Relaxed crystal structures

Hf2TiN (R-3m), relaxed in r2SCAN:
{"group": "R-3m", "cell": {"a": 3.155, "c": 22.7}, "sites": [["Ti", "3a", 0, 0, 0], ["N", "3b", 0, 0, 0.5], ["Hf", "6c", 0, 0, 0.225]]}

Ti4ZnN2 (R-3m), relaxed in r2SCAN:
{"group": "R-3m", "cell": {"a": 2.991, "c": 34.327}, "sites": [["Zn", "3a", 0, 0, 0], ["Ti", "6c", 0, 0, 0.2695], ["Ti", "6c", 0, 0, 0.1313], ["N", "6c", 0, 0, 0.4303]]}

Ti2ZnN (R-3m), relaxed in r2SCAN:
{"group": "R-3m", "cell": {"a": 2.995, "c": 19.947}, "sites": [["Zn", "3a", 0, 0, 0], ["N", "3b", 0, 0, 0.5], ["Ti", "6c", 0, 0, 0.2237]]}
